Relaxed structures from a DFT study of the hcp Ru(0001) / D022 Al3Hf(112) junction

They can include metastable forms and reference structures, such as a clean host or a free molecule. Learned potentials proposed many of the starting structures, and made any amorphous part.

The stack (45 Al, 15 Hf and 70 Ru atoms), relaxed in r2SCAN under constraints:
130
Lattice="5.3166 0 0 0.6761 16.5165 0 0 0 34" pbc="T T F"
Ru 2.589 1.568 6.5
Ru 5.247 1.568 6.5
Ru 1.166 3.927 6.5
Ru 3.825 3.927 6.5
Ru 2.402 6.287 6.5
Ru 5.06 6.287 6.5
Ru 0.98 8.646 6.5
Ru 3.638 8.646 6.5
Ru 2.216 11.006 6.5
Ru 4.874 11.006 6.5
Ru 0.793 13.365 6.5
Ru 3.451 13.365 6.5
Ru 2.029 15.725 6.5
Ru 4.687 15.725 6.5
Ru 0.007 0.005 8.637
Ru 2.666 0.005 8.637
Ru 1.243 2.365 8.637
Ru 3.902 2.365 8.637
Ru 2.479 4.724 8.637
Ru 5.137 4.724 8.637
Ru 1.057 7.084 8.637
Ru 3.715 7.084 8.637
Ru 2.293 9.443 8.637
Ru 4.951 9.443 8.637
Ru 0.87 11.803 8.637
Ru 3.528 11.803 8.637
Ru 2.106 14.162 8.637
Ru 4.764 14.162 8.637
Ru 5.251 1.548 10.766
Ru 2.591 1.566 10.766
Ru 1.161 3.937 10.777
Ru 3.832 3.936 10.774
Ru 2.404 6.275 10.781
Ru 5.066 6.282 10.78
Ru 0.983 8.646 10.775
Ru 3.641 8.636 10.779
Ru 2.21 11.01 10.779
Ru 4.86 10.998 10.77
Ru 0.793 13.356 10.773
Ru 3.449 13.369 10.78
Ru 2.019 15.719 10.767
Ru 4.694 15.715 10.774
Ru 1.213 2.376 12.868
Ru 3.934 2.376 12.864
Ru 2.496 4.676 12.901
Ru 1.053 7.098 12.931
Ru 3.706 7.064 12.904
Ru 2.307 9.441 12.895
Ru 4.967 9.416 12.913
Ru 0.826 11.779 12.902
Ru 3.496 11.825 12.908
Ru 2.1 14.155 12.927
Ru 4.77 14.166 12.897
Ru 3.339 16.475 12.87
Ru 5.989 16.509 12.922
Ru 5.148 4.734 12.969
Ru 2.582 1.557 14.782
Ru 2.374 6.185 14.98
Ru 3.66 8.579 15.04
Ru 1.055 8.653 15.037
Ru 4.754 10.963 15.008
Ru 2.123 11.061 14.998
Ru 0.831 13.277 15.016
Ru 3.463 13.449 15.045
Ru 2.012 15.759 15.032
Ru 5.267 1.552 15.104
Ru 1.193 3.834 15.066
Ru 3.876 3.858 15.123
Ru 5.031 6.382 15.064
Ru 4.653 15.735 15.141
Al 2.8 9.808 17.094
Hf 2.414 1.537 17.248
Al 2.592 4.369 17.21
Al 3.156 15.241 17.239
Al 5.139 0.122 17.259
Al 5.122 2.896 17.282
Al 5.283 5.53 17.337
Hf 2.577 7.12 17.327
Al 5.226 8.357 17.251
Al 5.622 11.207 17.281
Hf 2.828 12.511 17.323
Al 5.555 13.982 17.294
Al 3.554 0.087 19.597
Al 0.939 1.469 19.617
Al 3.652 2.854 19.619
Hf 1.046 4.22 19.605
Al 3.734 5.603 19.622
Al 3.87 8.347 19.649
Hf 1.286 9.718 19.561
Al 3.995 11.087 19.602
Al 4.11 13.84 19.635
Hf 1.524 15.234 19.596
Al 1.116 6.965 19.662
Al 1.391 12.479 19.667
Hf 4.752 1.433 21.947
Al 4.853 4.187 21.944
Al 5.099 9.692 21.94
Al 5.323 15.197 21.946
Al 2.046 0.064 21.954
Al 2.135 2.802 21.955
Al 2.257 5.569 21.969
Hf 4.965 6.938 21.968
Al 2.359 8.312 21.958
Al 2.497 11.07 21.957
Hf 5.204 12.444 21.961
Al 2.596 13.819 21.964
Al 0.544 0.02 24.298
Al 3.263 1.396 24.303
Al 0.667 2.771 24.307
Hf 3.376 4.148 24.303
Al 0.769 5.525 24.298
Al 3.489 6.901 24.303
Al 0.892 8.277 24.307
Hf 3.601 9.654 24.303
Al 0.994 11.031 24.298
Al 3.714 12.407 24.303
Al 1.117 13.782 24.307
Hf 3.827 15.159 24.303
Hf 1.771 1.365 26.647
Al 4.481 2.742 26.642
Al 1.884 4.117 26.647
Hf 1.997 6.87 26.647
Al 4.706 8.247 26.642
Al 2.109 9.623 26.647
Hf 2.222 12.376 26.647
Al 4.932 13.753 26.642
Al 2.335 15.128 26.647
Al 4.604 5.493 26.651
Al 4.829 10.999 26.651
Al 5.055 16.504 26.651

The stack (45 Al, 15 Hf and 70 Ru atoms), relaxed in r2SCAN under constraints:
130
Lattice="5.3166 0 0 0.6761 16.5165 0 0 0 34" pbc="T T F"
Ru 2.589 1.568 6.5
Ru 5.247 1.568 6.5
Ru 1.166 3.927 6.5
Ru 3.825 3.927 6.5
Ru 2.402 6.287 6.5
Ru 5.06 6.287 6.5
Ru 0.98 8.646 6.5
Ru 3.638 8.646 6.5
Ru 2.216 11.006 6.5
Ru 4.874 11.006 6.5
Ru 0.793 13.365 6.5
Ru 3.451 13.365 6.5
Ru 2.029 15.725 6.5
Ru 4.687 15.725 6.5
Ru 0.007 0.005 8.637
Ru 2.666 0.005 8.637
Ru 1.243 2.365 8.637
Ru 3.902 2.365 8.637
Ru 2.479 4.724 8.637
Ru 5.137 4.724 8.637
Ru 1.057 7.084 8.637
Ru 3.715 7.084 8.637
Ru 2.293 9.443 8.637
Ru 4.951 9.443 8.637
Ru 0.87 11.803 8.637
Ru 3.528 11.803 8.637
Ru 2.106 14.162 8.637
Ru 4.764 14.162 8.637
Ru 2.592 1.558 10.775
Ru 5.255 1.569 10.769
Ru 1.164 3.933 10.787
Ru 3.812 3.922 10.77
Ru 2.4 6.292 10.783
Ru 5.061 6.274 10.773
Ru 0.968 8.639 10.774
Ru 3.643 8.637 10.769
Ru 2.212 11.003 10.766
Ru 4.872 10.988 10.765
Ru 0.787 13.374 10.775
Ru 3.454 13.374 10.77
Ru 2.027 15.71 10.78
Ru 4.686 15.72 10.772
Ru 0.002 0.017 12.903
Ru 3.928 2.336 12.905
Ru 1.264 2.362 12.894
Ru 2.46 4.74 12.928
Ru 5.101 4.698 12.911
Ru 1.038 7.074 12.928
Ru 3.724 7.084 12.913
Ru 2.295 9.388 12.875
Ru 4.935 9.44 12.915
Ru 0.826 11.823 12.867
Ru 3.548 11.815 12.865
Ru 2.121 14.116 12.908
Ru 3.321 16.503 12.897
Ru 4.771 14.164 12.959
Ru 2.187 10.987 14.776
Ru 2.631 1.502 14.994
Ru 5.345 1.551 15.037
Ru 3.742 3.868 15.005
Ru 1.106 3.964 15.049
Ru 5.089 6.188 15.048
Ru 2.395 6.404 15.019
Ru 1.959 15.641 15
Ru 4.636 15.795 15.017
Ru 0.945 8.664 15.085
Ru 3.59 8.69 15.072
Ru 4.826 11.013 15.107
Ru 0.787 13.31 15.141
Ru 3.47 13.278 15.059
Al 1.816 2.651 17.108
Al 2.116 8.105 17.22
Al 4.93 9.576 17.246
Hf 2.315 10.933 17.243
Al 2.229 13.753 17.231
Al 4.374 1.298 17.268
Al 4.77 4.144 17.255
Hf 2.094 5.341 17.306
Al 4.687 6.927 17.339
Al 4.924 12.35 17.289
Al 5.117 14.993 17.286
Hf 2.554 16.478 17.309
Al 0.7 1.385 19.59
Hf 3.406 2.76 19.559
Al 0.823 4.128 19.647
Al 0.959 6.874 19.617
Hf 3.66 8.263 19.603
Al 1.052 9.621 19.612
Al 3.78 11.008 19.613
Al 1.167 12.386 19.602
Hf 3.859 13.758 19.593
Al 1.267 15.15 19.618
Al 3.56 5.515 19.655
Al 3.98 16.515 19.661
Al 4.915 2.782 21.937
Al 5.165 8.287 21.942
Hf 5.273 11.041 21.944
Al 5.378 13.793 21.94
Hf 4.815 0.029 21.953
Al 2.203 1.404 21.951
Al 2.34 4.162 21.954
Hf 5.048 5.536 21.959
Al 2.441 6.907 21.964
Al 2.571 9.672 21.95
Al 2.664 12.41 21.953
Al 2.785 15.172 21.958
Al 0.99 0.066 24.299
Al 3.71 1.441 24.294
Hf 1.103 2.818 24.299
Al 3.812 4.195 24.304
Al 1.215 5.571 24.299
Al 3.935 6.947 24.294
Hf 1.328 8.324 24.299
Al 4.037 9.701 24.304
Al 1.441 11.077 24.299
Al 4.16 12.452 24.294
Hf 1.553 13.829 24.299
Al 4.263 15.206 24.304
Hf 2.482 0.097 26.643
Al 5.192 1.474 26.647
Al 2.595 2.849 26.643
Al 5.315 4.225 26.638
Hf 2.707 5.602 26.643
Al 5.417 6.979 26.647
Al 2.82 8.355 26.643
Al 5.54 9.731 26.638
Hf 2.933 11.108 26.643
Al 5.642 12.485 26.647
Al 3.045 13.86 26.643
Al 5.765 15.236 26.638

The stack (45 Al, 15 Hf and 70 Ru atoms), relaxed in r2SCAN under constraints:
130
Lattice="5.3166 0 0 0.6761 16.5165 0 0 0 34" pbc="T T F"
Ru 2.589 1.568 6.5
Ru 5.247 1.568 6.5
Ru 1.166 3.927 6.5
Ru 3.825 3.927 6.5
Ru 2.402 6.287 6.5
Ru 5.06 6.287 6.5
Ru 0.98 8.646 6.5
Ru 3.638 8.646 6.5
Ru 2.216 11.006 6.5
Ru 4.874 11.006 6.5
Ru 0.793 13.365 6.5
Ru 3.451 13.365 6.5
Ru 2.029 15.725 6.5
Ru 4.687 15.725 6.5
Ru 0.007 0.005 8.637
Ru 2.666 0.005 8.637
Ru 1.243 2.365 8.637
Ru 3.902 2.365 8.637
Ru 2.479 4.724 8.637
Ru 5.137 4.724 8.637
Ru 1.057 7.084 8.637
Ru 3.715 7.084 8.637
Ru 2.293 9.443 8.637
Ru 4.951 9.443 8.637
Ru 0.87 11.803 8.637
Ru 3.528 11.803 8.637
Ru 2.106 14.162 8.637
Ru 4.764 14.162 8.637
Ru 2.591 1.568 10.778
Ru 5.25 1.558 10.779
Ru 1.151 3.92 10.773
Ru 3.819 3.93 10.779
Ru 2.4 6.28 10.776
Ru 5.056 6.291 10.779
Ru 0.984 8.635 10.772
Ru 3.628 8.639 10.768
Ru 2.22 10.99 10.768
Ru 4.876 11.005 10.767
Ru 0.8 13.374 10.775
Ru 3.448 13.371 10.777
Ru 2.036 15.722 10.78
Ru 4.689 15.714 10.778
Ru 2.672 0.017 12.933
Ru 1.258 2.338 12.914
Ru 3.913 2.362 12.901
Ru 2.437 4.701 12.895
Ru 5.102 4.752 12.904
Ru 1.055 7.085 12.9
Ru 3.713 7.07 12.936
Ru 2.274 9.433 12.912
Ru 4.943 9.408 12.871
Ru 0.896 11.814 12.867
Ru 3.51 11.808 12.877
Ru 4.774 14.122 12.903
Ru 5.991 16.5 12.902
Ru 2.117 14.175 12.951
Ru 4.874 10.995 14.819
Ru 5.259 1.494 15.038
Ru 2.665 1.572 15.041
Ru 1.043 3.886 14.988
Ru 3.733 3.99 15.006
Ru 2.433 6.195 15.011
Ru 3.603 8.684 15.009
Ru 4.672 15.642 15.003
Ru 2.011 15.823 15.049
Ru 5.061 6.342 15.087
Ru 0.934 8.64 15.107
Ru 2.24 10.985 15.084
Ru 0.837 13.32 15.099
Ru 3.472 13.283 15.053
Al 4.44 2.741 17.082
Al 1.463 1.234 17.22
Al 1.897 4.066 17.237
Al 4.721 8.166 17.191
Al 2.043 9.538 17.215
Al 2.02 12.321 17.24
Al 4.851 13.802 17.173
Al 1.778 6.885 17.259
Hf 4.575 10.974 17.283
Al 2.196 14.928 17.29
Hf 4.082 0.038 17.415
Hf 4.338 5.448 17.429
Hf 2.901 2.62 19.495
Al 0.237 3.943 19.536
Hf 3.127 8.144 19.524
Al 0.436 9.522 19.539
Hf 3.33 13.637 19.536
Al 0.102 1.34 19.578
Al 2.537 5.402 19.602
Al 0.342 6.881 19.574
Al 2.871 10.902 19.563
Al 0.534 12.312 19.556
Al 0.642 14.957 19.553
Al 2.981 16.386 19.619
Hf 4.421 5.42 21.761
Hf 4.636 10.923 21.812
Hf 4.861 16.421 21.778
Al 1.611 1.292 21.878
Al 4.318 2.665 21.859
Al 1.733 4.033 21.864
Al 1.842 6.807 21.883
Al 4.544 8.177 21.87
Al 1.95 9.548 21.864
Al 2.052 12.295 21.873
Al 4.768 13.671 21.87
Al 2.173 15.031 21.881
Al 3.107 1.322 24.182
Hf 0.5 2.699 24.187
Al 3.209 4.076 24.191
Al 0.613 5.452 24.187
Al 3.332 6.828 24.182
Hf 0.725 8.205 24.187
Al 3.435 9.582 24.191
Al 0.838 10.957 24.187
Al 3.558 12.333 24.182
Hf 0.951 13.71 24.187
Al 3.66 15.087 24.191
Al 1.063 16.463 24.187
Al 4.589 1.354 26.535
Al 1.992 2.73 26.531
Al 4.712 4.106 26.526
Hf 2.105 5.483 26.531
Al 4.814 6.86 26.535
Al 2.217 8.236 26.531
Al 4.937 9.611 26.526
Hf 2.33 10.988 26.531
Al 5.04 12.365 26.535
Al 2.443 13.741 26.531
Al 5.163 15.117 26.526
Hf 2.555 16.494 26.531

The stack (45 Al, 15 Hf and 70 Ru atoms), relaxed in r2SCAN under constraints:
130
Lattice="5.3166 0 0 0.6761 16.5165 0 0 0 34" pbc="T T F"
Ru 2.589 1.568 6.5
Ru 5.247 1.568 6.5
Ru 1.166 3.927 6.5
Ru 3.825 3.927 6.5
Ru 2.402 6.287 6.5
Ru 5.06 6.287 6.5
Ru 0.98 8.646 6.5
Ru 3.638 8.646 6.5
Ru 2.216 11.006 6.5
Ru 4.874 11.006 6.5
Ru 0.793 13.365 6.5
Ru 3.451 13.365 6.5
Ru 2.029 15.725 6.5
Ru 4.687 15.725 6.5
Ru 0.007 0.005 8.637
Ru 2.666 0.005 8.637
Ru 1.243 2.365 8.637
Ru 3.902 2.365 8.637
Ru 2.479 4.724 8.637
Ru 5.137 4.724 8.637
Ru 1.057 7.084 8.637
Ru 3.715 7.084 8.637
Ru 2.293 9.443 8.637
Ru 4.951 9.443 8.637
Ru 0.87 11.803 8.637
Ru 3.528 11.803 8.637
Ru 2.106 14.162 8.637
Ru 4.764 14.162 8.637
Ru 2.595 1.555 10.773
Ru 5.246 1.56 10.778
Ru 1.158 3.918 10.769
Ru 3.82 3.927 10.774
Ru 2.402 6.28 10.774
Ru 5.061 6.283 10.764
Ru 0.967 8.645 10.763
Ru 3.633 8.633 10.768
Ru 2.208 11.012 10.762
Ru 4.866 11.005 10.776
Ru 0.788 13.365 10.779
Ru 3.445 13.368 10.781
Ru 2.033 15.719 10.785
Ru 4.687 15.719 10.782
Ru 1.256 2.339 12.897
Ru 3.893 2.378 12.911
Ru 2.459 4.716 12.876
Ru 5.125 4.727 12.919
Ru 1.056 7.083 12.89
Ru 3.731 7.057 12.896
Ru 2.271 9.446 12.851
Ru 4.921 9.432 12.902
Ru 0.859 11.791 12.929
Ru 3.506 11.805 12.898
Ru 2.1 14.144 12.932
Ru 4.751 14.141 12.926
Ru 0.678 16.496 12.922
Ru 3.352 16.513 12.933
Ru 5.268 1.59 14.973
Ru 1.113 3.88 15.014
Ru 3.772 4.033 15.015
Ru 2.406 6.259 15.048
Ru 5.091 6.301 15.022
Ru 3.52 8.588 14.989
Ru 0.944 8.654 14.992
Ru 2.218 10.945 14.984
Ru 4.806 10.946 15.01
Ru 0.779 13.359 15.044
Ru 2.046 15.706 15.023
Ru 2.624 1.584 15.054
Ru 3.421 13.321 15.099
Ru 4.675 15.682 15.082
Al 0.858 11.597 16.936
Al 0.094 0.122 16.971
Al 1.374 5.11 17.146
Al 2.822 0.171 17.178
Al 1.574 2.434 17.226
Al 3.982 5.974 17.22
Al 1.956 7.822 17.161
Hf 4.704 9.006 17.226
Al 4.806 14.055 17.242
Hf 4.283 2.925 17.267
Al 3.444 11.623 17.256
Hf 2.149 14.225 17.525
Al 3.119 4.782 19.547
Hf 0.395 0.751 19.594
Al 0.399 3.512 19.636
Hf 0.563 6.267 19.557
Al 3.321 7.575 19.579
Al 0.775 9.021 19.603
Al 3.475 10.271 19.648
Hf 0.903 11.788 19.617
Al 3.047 2.057 19.695
Al 3.557 12.989 19.717
Al 3.575 15.855 19.677
Al 5.845 14.537 19.772
Hf 1.96 3.504 21.938
Al 4.67 4.889 21.933
Al 2.075 6.248 21.932
Al 4.83 7.636 21.935
Hf 2.226 8.989 21.944
Hf 2.397 14.493 21.89
Al 1.846 0.744 21.963
Al 4.584 2.145 21.972
Al 4.944 10.369 21.962
Al 2.332 11.739 21.971
Al 5.045 13.121 21.997
Al 5.128 15.924 21.989
Hf 3.358 0.772 24.299
Al 0.751 2.149 24.304
Al 3.47 3.525 24.299
Al 0.874 4.901 24.294
Hf 3.583 6.277 24.299
Al 0.976 7.654 24.304
Al 3.696 9.03 24.299
Al 1.099 10.406 24.294
Hf 3.808 11.783 24.299
Al 1.201 13.16 24.304
Al 3.921 14.536 24.299
Al 1.324 15.912 24.294
Al 4.85 0.803 26.643
Al 2.253 2.179 26.638
Hf 4.962 3.556 26.643
Al 2.355 4.933 26.647
Al 5.075 6.309 26.643
Al 2.478 7.684 26.638
Hf 5.188 9.061 26.643
Al 2.581 10.438 26.647
Al 5.3 11.814 26.643
Al 2.704 13.19 26.638
Hf 5.413 14.567 26.643
Al 2.806 15.944 26.647

One of the parted halves (70 Ru atoms), relaxed in r2SCAN with the first 28 atoms held:
70
Lattice="5.3166 0 0 0.6761 16.5165 0 0 0 34" pbc="T T F"
Ru 2.589 1.568 6.5
Ru 5.247 1.568 6.5
Ru 1.166 3.927 6.5
Ru 3.825 3.927 6.5
Ru 2.402 6.287 6.5
Ru 5.06 6.287 6.5
Ru 0.98 8.646 6.5
Ru 3.638 8.646 6.5
Ru 2.216 11.006 6.5
Ru 4.874 11.006 6.5
Ru 0.793 13.365 6.5
Ru 3.451 13.365 6.5
Ru 2.029 15.725 6.5
Ru 4.687 15.725 6.5
Ru 0.007 0.005 8.637
Ru 2.666 0.005 8.637
Ru 1.243 2.365 8.637
Ru 3.902 2.365 8.637
Ru 2.479 4.724 8.637
Ru 5.137 4.724 8.637
Ru 1.057 7.084 8.637
Ru 3.715 7.084 8.637
Ru 2.293 9.443 8.637
Ru 4.951 9.443 8.637
Ru 0.87 11.803 8.637
Ru 3.528 11.803 8.637
Ru 2.106 14.162 8.637
Ru 4.764 14.162 8.637
Ru 2.588 1.566 10.772
Ru 5.247 1.566 10.772
Ru 1.166 3.925 10.772
Ru 3.824 3.926 10.772
Ru 2.402 6.285 10.772
Ru 5.06 6.285 10.772
Ru 0.979 8.645 10.772
Ru 3.638 8.645 10.772
Ru 2.216 11.004 10.772
Ru 4.874 11.004 10.772
Ru 0.793 13.364 10.772
Ru 3.451 13.364 10.772
Ru 2.029 15.723 10.772
Ru 4.687 15.723 10.772
Ru 0.005 0.004 12.923
Ru 2.664 0.004 12.923
Ru 1.241 2.363 12.923
Ru 3.899 2.364 12.923
Ru 2.477 4.723 12.923
Ru 5.135 4.723 12.923
Ru 1.054 7.083 12.923
Ru 3.713 7.082 12.923
Ru 2.29 9.442 12.922
Ru 4.949 9.441 12.924
Ru 0.868 11.801 12.923
Ru 3.526 11.802 12.923
Ru 2.104 14.16 12.924
Ru 4.762 14.161 12.922
Ru 2.581 1.561 14.982
Ru 5.238 1.561 14.983
Ru 1.157 3.919 14.982
Ru 3.817 3.92 14.983
Ru 2.394 6.277 14.982
Ru 5.051 6.282 14.983
Ru 0.97 8.64 14.983
Ru 3.63 8.638 14.982
Ru 2.207 11 14.983
Ru 4.866 10.997 14.982
Ru 0.787 13.356 14.982
Ru 3.441 13.36 14.983
Ru 2.021 15.717 14.982
Ru 4.679 15.718 14.983

One of the parted halves (45 Al and 15 Hf atoms), relaxed in r2SCAN with the first 24 atoms held:
60
Lattice="5.3166 0 0 0.6761 16.5165 0 0 0 34" pbc="T T F"
Al 3.107 1.322 24.182
Hf 0.5 2.699 24.187
Al 3.209 4.076 24.191
Al 0.613 5.452 24.187
Al 3.332 6.828 24.182
Hf 0.725 8.205 24.187
Al 3.435 9.582 24.191
Al 0.838 10.957 24.187
Al 3.558 12.333 24.182
Hf 0.951 13.71 24.187
Al 3.66 15.087 24.191
Al 1.063 16.463 24.187
Al 4.589 1.354 26.535
Al 1.992 2.73 26.531
Al 4.712 4.106 26.526
Hf 2.105 5.483 26.531
Al 4.814 6.86 26.535
Al 2.217 8.236 26.531
Al 4.937 9.611 26.526
Hf 2.33 10.988 26.531
Al 5.04 12.365 26.535
Al 2.443 13.741 26.531
Al 5.163 15.117 26.526
Hf 2.555 16.494 26.531
Al 1.022 2.556 17.088
Al 1.249 8.062 17.087
Al 1.472 13.568 17.088
Al 3.92 1.161 17.194
Al 4.089 4.047 17.183
Hf 1.476 5.31 17.23
Al 4.146 6.666 17.194
Al 4.314 9.552 17.183
Hf 1.702 10.817 17.23
Al 4.372 12.171 17.194
Al 4.538 15.058 17.183
Hf 1.926 16.322 17.231
Hf 2.806 2.644 19.403
Hf 3.032 8.15 19.403
Hf 3.256 13.655 19.403
Al 0.129 1.237 19.508
Al 0.224 4.028 19.528
Al 2.979 5.395 19.532
Al 0.355 6.742 19.508
Al 0.449 9.533 19.528
Al 3.205 10.9 19.532
Al 0.58 12.248 19.508
Al 0.674 15.039 19.528
Al 3.429 16.406 19.532
Al 1.61 1.293 21.843
Al 4.322 2.672 21.815
Al 1.736 4.049 21.84
Al 1.836 6.799 21.843
Al 4.548 8.177 21.815
Al 1.962 9.554 21.84
Al 2.061 12.304 21.843
Al 4.772 13.683 21.815
Al 2.187 15.06 21.84
Hf 4.446 5.425 21.853
Hf 4.671 10.931 21.853
Hf 4.896 16.436 21.853
